Relaxed surfaces of WSSe (P-6m2)

Miller indices refer to the conventional cell with roughly a = 3.2 Å, c = 13.0 Å. A slab's termination, or an adsorbate's site, needn't be the most stable one. Unless it was free, the lattice is the bulk crystal's, which may come from another functional.

A (0001) slab (2 S, 2 Se and 2 W atoms), relaxed in r2SCAN+rVV10 with the first 2 atoms held:
6
Lattice="3.235 0 0 -1.6175 2.8016 0 0 0 24.4649" pbc="T T F"
S 1.618 0.934 10.452
Se 0 1.868 13.718
S 1.618 0.934 7.37
W 0 0 8.911
W 0 0 15.406
Se 0 1.868 17.095

A (11-28) slab (40 S, 40 Se and 40 W atoms), relaxed in r2SCAN+rVV10:
120
Lattice="11.2065 0 0 0 18.3364 0 0 0 26.2912" pbc="T T F"
Se 2.15 5.529 6.794
Se 10.315 2.405 7.237
Se 7.692 5.149 7.172
S 3.504 13.954 7.346
Se 4.704 3.16 7.418
S 0.844 11.361 7.457
S 6.734 11.49 7.606
W 0.292 4.464 7.739
S 9.047 14.538 7.706
W 10.947 13.327 7.919
Se 1.881 1.23 8.401
Se 7.493 1.296 8.384
W 2.393 3.6 8.578
W 8.487 3.584 8.582
S 3.742 10.476 8.627
S 9.377 10.3 8.736
W 2.531 12.588 8.651
W 8.472 12.51 8.788
Se 4.69 4.766 9.127
Se 10.279 0.035 9.642
Se 4.702 0.121 9.596
W 0.008 2.367 9.734
W 5.694 2.426 9.705
Se 10.317 4.859 9.812
S 0.94 9.215 9.834
S 6.512 9.236 9.805
W 5.656 11.492 9.785
S 6.609 13.66 9.795
W 11.191 11.416 9.889
S 0.861 13.741 9.884
W 2.823 1.285 10.796
W 8.423 1.272 10.799
S 3.727 12.609 10.778
Se 1.91 17.249 10.784
Se 7.484 17.248 10.784
Se 1.864 3.664 10.937
Se 7.501 3.686 10.872
S 3.716 8.115 10.907
S 9.326 8.083 10.933
W 2.782 10.341 10.9
W 8.375 10.286 10.941
S 9.31 12.506 10.992
Se 4.698 16.056 11.946
W 0.012 0.064 11.986
W 5.6 0.086 11.973
Se 4.694 2.457 12.003
S 0.939 6.98 12.038
S 6.513 6.974 12.041
W 5.576 9.191 12.024
W 11.193 9.184 12.045
S 6.507 11.401 12.019
Se 10.286 16.057 11.953
Se 10.276 2.395 12.06
S 0.951 11.395 12.072
S 9.325 5.857 13.142
W 2.798 8.063 13.146
W 8.385 8.063 13.146
S 3.725 10.292 13.12
S 9.325 10.268 13.149
Se 1.904 14.884 13.13
Se 7.484 14.878 13.132
W 2.831 17.231 13.146
W 8.409 17.231 13.146
Se 1.904 1.242 13.161
Se 7.484 1.248 13.159
S 3.725 5.834 13.172
S 0.951 4.731 14.219
W 11.193 6.942 14.246
S 6.513 9.152 14.25
Se 10.276 13.73 14.231
Se 4.698 0.07 14.345
Se 10.286 0.069 14.339
S 6.507 4.725 14.272
W 5.576 6.934 14.267
S 0.939 9.145 14.254
Se 4.694 13.669 14.288
W 5.6 16.039 14.318
W 0.012 16.062 14.305
S 9.31 3.62 15.3
W 2.782 5.785 15.391
W 8.375 5.839 15.351
S 3.716 8.01 15.384
S 9.326 8.042 15.358
Se 7.501 12.439 15.419
Se 1.864 12.462 15.354
S 3.727 3.516 15.513
W 2.823 14.841 15.495
W 8.423 14.854 15.492
Se 1.91 17.213 15.507
Se 7.484 17.214 15.508
S 0.861 2.385 16.408
W 11.191 4.709 16.403
S 6.609 2.465 16.496
W 5.656 4.634 16.506
S 0.94 6.911 16.457
S 6.512 6.889 16.487
Se 10.317 11.267 16.479
W 5.694 13.7 16.586
W 0.008 13.758 16.557
Se 10.279 16.091 16.65
Se 4.702 16.005 16.695
Se 4.69 11.36 17.164
W 8.472 3.615 17.503
W 2.531 3.538 17.64
S 9.377 5.826 17.555
S 3.742 5.649 17.665
W 2.393 12.526 17.714
W 8.487 12.541 17.709
Se 7.493 14.83 17.907
Se 1.881 14.895 17.89
W 10.947 2.799 18.372
S 9.047 1.588 18.585
W 0.292 11.661 18.552
S 6.734 4.635 18.685
S 0.844 4.765 18.834
S 3.504 2.172 18.946
Se 4.704 12.966 18.874
Se 7.692 10.977 19.119
Se 10.315 13.721 19.054
Se 2.15 10.597 19.497

A (11-28) slab (40 S, 40 Se and 40 W atoms), relaxed in r2SCAN+rVV10:
120
Lattice="11.2065 0 0 0 18.3364 0 0 0 26.2912" pbc="T T F"
Se 2.152 5.537 6.817
Se 10.316 2.414 7.242
Se 7.695 5.16 7.188
S 3.487 13.963 7.337
Se 4.706 3.172 7.429
S 0.837 11.363 7.461
S 6.729 11.489 7.606
S 9.02 14.507 7.629
W 0.286 4.473 7.752
W 10.936 13.33 7.911
Se 1.884 1.24 8.406
Se 7.493 1.305 8.389
W 2.395 3.609 8.588
W 8.492 3.592 8.592
S 3.741 10.481 8.621
W 2.527 12.592 8.645
S 9.373 10.292 8.731
W 8.486 12.507 8.782
Se 4.691 4.773 9.144
Se 10.279 0.041 9.643
Se 4.703 0.126 9.598
W 0.009 2.373 9.741
W 5.693 2.431 9.715
Se 10.318 4.865 9.827
S 0.943 9.21 9.831
S 6.512 9.235 9.804
W 5.66 11.492 9.779
S 6.614 13.659 9.787
W 11.19 11.408 9.882
S 0.851 13.738 9.877
W 2.826 1.288 10.802
W 8.423 1.276 10.804
S 3.726 12.611 10.77
Se 1.911 17.252 10.784
Se 7.485 17.252 10.783
Se 1.866 3.667 10.947
Se 7.502 3.69 10.881
S 3.719 8.115 10.907
S 9.327 8.082 10.933
W 2.784 10.341 10.895
W 8.376 10.284 10.938
S 9.312 12.505 10.986
Se 4.7 16.058 11.944
W 0.014 0.066 11.988
W 5.603 0.089 11.975
Se 4.695 2.459 12.012
S 0.941 6.979 12.04
S 6.514 6.974 12.042
W 5.577 9.191 12.024
W 11.196 9.183 12.042
S 6.509 11.401 12.015
Se 10.287 16.059 11.951
Se 10.277 2.397 12.067
S 0.952 11.394 12.065
S 9.327 5.858 13.145
W 2.8 8.063 13.146
W 8.387 8.063 13.146
S 3.726 10.293 13.116
S 9.327 10.268 13.146
Se 1.905 14.883 13.125
Se 7.486 14.877 13.127
W 2.831 17.231 13.146
W 8.409 17.231 13.146
Se 1.905 1.242 13.167
Se 7.486 1.248 13.165
S 3.726 5.833 13.175
S 0.952 4.732 14.226
W 11.196 6.943 14.249
S 6.514 9.152 14.249
Se 10.277 13.729 14.224
Se 4.7 0.067 14.347
Se 10.287 0.066 14.34
S 6.509 4.725 14.276
W 5.577 6.935 14.268
S 0.941 9.146 14.251
Se 4.695 13.667 14.279
W 5.603 16.037 14.316
W 0.014 16.059 14.303
S 9.312 3.621 15.306
Se 1.866 12.459 15.344
W 2.784 5.785 15.396
W 8.376 5.841 15.353
S 3.719 8.011 15.385
S 9.327 8.044 15.358
Se 7.502 12.436 15.41
S 3.726 3.514 15.522
W 2.826 14.837 15.49
W 8.423 14.85 15.487
Se 1.911 17.21 15.507
Se 7.485 17.21 15.508
S 0.851 2.388 16.415
W 11.19 4.717 16.409
S 6.614 2.467 16.504
W 5.66 4.633 16.512
S 0.943 6.916 16.46
S 6.512 6.89 16.488
Se 10.318 11.26 16.464
W 5.693 13.695 16.577
W 0.009 13.753 16.55
Se 10.279 16.085 16.648
Se 4.703 16 16.693
Se 4.691 11.353 17.147
W 8.486 3.618 17.51
W 2.527 3.534 17.646
S 9.373 5.833 17.561
S 3.741 5.644 17.67
W 2.395 12.517 17.703
W 8.492 12.534 17.699
Se 7.493 14.821 17.902
Se 1.884 14.886 17.885
W 10.936 2.796 18.38
W 0.286 11.652 18.54
S 9.02 1.619 18.662
S 6.729 4.636 18.685
S 0.837 4.763 18.831
Se 4.706 12.954 18.862
S 3.487 2.162 18.954
Se 10.316 13.712 19.049
Se 7.695 10.966 19.103
Se 2.152 10.588 19.474

A (10-14) slab (24 S, 24 Se and 24 W atoms), relaxed in r2SCAN+rVV10 with the first 26 atoms held:
72
Lattice="6.4701 0 0 0 17.1569 0 0 0 27.4684" pbc="T T F"
S 0 3.79 11.613
S 3.235 3.79 11.613
Se 0 11.037 12.931
Se 3.235 11.037 12.931
Se 1.618 15.424 13.015
Se 4.853 15.424 13.015
W 1.618 4.347 13.326
W 4.853 4.347 13.326
W 1.618 12.926 13.326
W 4.853 12.926 13.326
S 0 6.124 13.626
S 3.235 6.124 13.626
S 1.618 1.96 13.734
S 4.853 1.96 13.734
Se 1.618 9.207 15.052
Se 4.853 9.207 15.052
Se 0 13.594 15.136
Se 3.235 13.594 15.136
W 0 2.517 15.448
W 3.235 2.517 15.448
W 0 11.096 15.448
W 3.235 11.096 15.448
S 1.618 4.294 15.747
S 4.853 4.294 15.747
S 0 0.131 15.856
S 3.235 0.131 15.856
Se 1.486 1.161 7.528
Se 4.985 1.161 7.528
S 0 7.369 7.516
S 3.235 9.105 8.114
Se 0 14.813 8.553
Se 3.235 14.968 8.595
W 1.552 7.946 9.197
W 4.918 7.946 9.197
W 1.479 16.706 9.159
W 4.991 16.706 9.159
S 1.625 5.588 9.518
S 4.845 5.588 9.518
S 0 9.694 9.522
Se 3.235 0.247 10.837
Se 1.624 12.949 10.784
Se 4.846 12.949 10.784
Se 0 0.291 10.987
W 0 6.141 11.248
W 3.235 6.169 11.224
W 0 14.84 11.173
W 3.235 14.838 11.186
S 1.62 7.936 11.563
S 4.85 7.936 11.563
Se 0 7.203 17.086
Se 3.235 7.203 17.085
Se 1.618 11.678 17.303
Se 4.852 11.678 17.303
W 1.602 0.744 17.549
W 4.868 0.744 17.549
W 1.618 9.156 17.59
W 4.852 9.156 17.59
S 0 2.527 17.848
S 3.235 2.521 17.852
S 1.603 15.486 17.945
S 4.867 15.486 17.945
W 0 7.283 19.453
W 3.235 7.283 19.453
Se 0 9.728 19.484
Se 3.235 9.728 19.484
W 3.235 16.278 19.469
W 0 16.182 19.578
S 1.6 0.76 19.993
S 4.87 0.76 19.993
Se 1.617 5.629 20.21
Se 4.853 5.629 20.21
S 0 14.768 21.196

A (10-14) slab (24 S, 24 Se and 24 W atoms), relaxed in r2SCAN+rVV10 with the first 26 atoms held:
72
Lattice="6.4701 0 0 0 17.1569 0 0 0 27.4684" pbc="T T F"
S 0 3.79 11.613
S 3.235 3.79 11.613
Se 0 11.037 12.931
Se 3.235 11.037 12.931
Se 1.618 15.424 13.015
Se 4.853 15.424 13.015
W 1.618 4.347 13.326
W 4.853 4.347 13.326
W 1.618 12.926 13.326
W 4.853 12.926 13.326
S 0 6.124 13.626
S 3.235 6.124 13.626
S 1.618 1.96 13.734
S 4.853 1.96 13.734
Se 1.618 9.207 15.052
Se 4.853 9.207 15.052
Se 0 13.594 15.136
Se 3.235 13.594 15.136
W 0 2.517 15.448
W 3.235 2.517 15.448
W 0 11.096 15.448
W 3.235 11.096 15.448
S 1.618 4.294 15.747
S 4.853 4.294 15.747
S 0 0.131 15.856
S 3.235 0.131 15.856
Se 1.419 1.164 7.524
Se 5.051 1.164 7.524
S 0 7.391 7.515
S 3.235 9.182 8.197
Se 0 14.823 8.554
Se 3.235 14.953 8.597
W 1.55 7.957 9.201
W 4.92 7.957 9.201
W 1.496 16.699 9.165
W 4.974 16.699 9.165
S 1.626 5.595 9.517
S 4.844 5.595 9.517
S 0 9.707 9.532
Se 1.623 12.95 10.785
Se 4.847 12.95 10.785
Se 3.235 0.247 10.851
Se 0 0.292 10.977
W 0 6.141 11.248
W 3.235 6.17 11.224
W 0 14.845 11.169
W 3.235 14.839 11.185
S 1.619 7.937 11.566
S 4.851 7.937 11.566
Se 0 7.203 17.086
Se 3.235 7.202 17.086
Se 1.618 11.678 17.303
Se 4.852 11.678 17.303
W 1.602 0.743 17.549
W 4.868 0.743 17.549
W 1.618 9.157 17.589
W 4.852 9.157 17.589
S 0 2.526 17.849
S 3.235 2.52 17.851
S 1.604 15.487 17.945
S 4.866 15.487 17.945
W 0 7.287 19.454
W 3.235 7.287 19.454
Se 0 9.731 19.484
Se 3.235 9.731 19.484
W 3.235 16.279 19.47
W 0 16.187 19.574
S 1.601 0.762 19.992
S 4.869 0.762 19.992
Se 1.618 5.637 20.222
Se 4.853 5.637 20.222
S 0 14.778 21.199

A (10-12) slab (20 S, 20 Se and 20 W atoms), relaxed in r2SCAN+rVV10 with the first 18 atoms held:
60
Lattice="6.4701 0 0 0 14.1482 0 0 0 27.6027" pbc="T T F"
S 1.618 8.665 12.094
S 4.853 8.665 12.094
Se 1.618 4.926 12.515
Se 4.853 4.926 12.515
S 1.618 11.495 13.314
S 4.853 11.495 13.314
W 1.618 2.636 13.561
W 4.853 2.636 13.561
W 0 9.71 13.561
W 3.235 9.71 13.561
Se 0 0.716 13.75
Se 3.235 0.716 13.75
S 0 7.555 14.666
S 3.235 7.555 14.666
Se 0 3.816 15.088
Se 3.235 3.816 15.088
S 0 10.385 15.887
S 3.235 10.385 15.887
Se 3.234 5.769 6.651
S 1.619 12.716 6.962
S 4.852 12.489 7.486
Se 0 3.17 8.367
W 1.857 4.898 8.501
W 4.613 4.899 8.5
Se 3.235 2.835 8.562
W 0.295 11.904 8.675
W 2.94 11.899 8.673
S 0.014 9.771 9.487
S 3.222 9.763 9.488
Se 0 6.157 9.697
Se 3.235 6.219 10.079
S 0.015 12.666 10.817
S 3.221 12.664 10.814
W 0 3.837 10.915
W 3.235 3.827 10.895
W 1.618 10.805 11.05
W 4.853 10.823 11.012
Se 1.593 1.909 11.138
Se 4.877 1.909 11.138
W 6.469 1.523 16.147
W 1.617 8.617 16.087
W 4.854 8.61 16.102
W 3.234 1.508 16.176
Se 1.621 13.72 16.379
Se 4.845 13.72 16.378
S 1.617 6.348 17.114
S 4.855 6.435 17.262
Se 1.622 2.672 17.741
Se 4.844 2.673 17.739
S 4.851 9.205 18.493
S 1.623 9.378 18.46
W 0.153 7.519 18.553
W 3.085 7.513 18.553
W 1.593 0.381 18.729
W 4.868 0.383 18.727
Se 6.464 12.63 18.991
Se 6.465 1.493 20.298
Se 3.231 13.764 20.342
S 0.023 6.623 20.464
S 3.215 6.619 20.466

A (10-12) slab (20 S, 20 Se and 20 W atoms), relaxed in r2SCAN+rVV10 with the first 18 atoms held:
60
Lattice="6.4701 0 0 0 14.1482 0 0 0 27.6027" pbc="T T F"
S 1.618 8.665 12.094
S 4.853 8.665 12.094
Se 1.618 4.926 12.515
Se 4.853 4.926 12.515
S 1.618 11.495 13.314
S 4.853 11.495 13.314
W 1.618 2.636 13.561
W 4.853 2.636 13.561
W 0 9.71 13.561
W 3.235 9.71 13.561
Se 0 0.716 13.75
Se 3.235 0.716 13.75
S 0 7.555 14.666
S 3.235 7.555 14.666
Se 0 3.816 15.088
Se 3.235 3.816 15.088
S 0 10.385 15.887
S 3.235 10.385 15.887
Se 3.236 5.767 6.634
S 1.616 12.206 6.857
S 4.851 13.026 7.758
Se 0.001 3.163 8.378
W 1.852 4.899 8.484
W 4.618 4.898 8.484
Se 3.235 2.841 8.56
W 0.227 11.887 8.686
W 3.006 11.881 8.683
S 3.238 9.757 9.498
S 6.466 9.763 9.498
Se 0 6.145 9.699
Se 3.235 6.208 10.065
S 0.029 12.666 10.838
S 3.206 12.664 10.835
W 0 3.833 10.914
W 3.235 3.821 10.901
W 1.618 10.804 11.038
W 4.852 10.831 11.015
Se 1.594 1.905 11.139
Se 4.876 1.903 11.139
W 6.469 1.524 16.146
W 1.617 8.618 16.084
W 4.854 8.612 16.098
W 3.234 1.508 16.177
Se 1.621 13.722 16.383
Se 4.846 13.722 16.382
S 1.616 6.351 17.115
S 4.856 6.437 17.258
Se 1.621 2.67 17.741
Se 4.845 2.671 17.74
W 3.088 7.517 18.55
S 4.85 9.213 18.489
S 1.625 9.381 18.457
W 0.15 7.526 18.551
W 1.59 0.379 18.736
W 4.871 0.38 18.735
Se 6.464 12.624 18.997
Se 6.465 1.481 20.311
Se 3.231 13.744 20.337
S 0.028 6.633 20.464
S 3.21 6.626 20.465
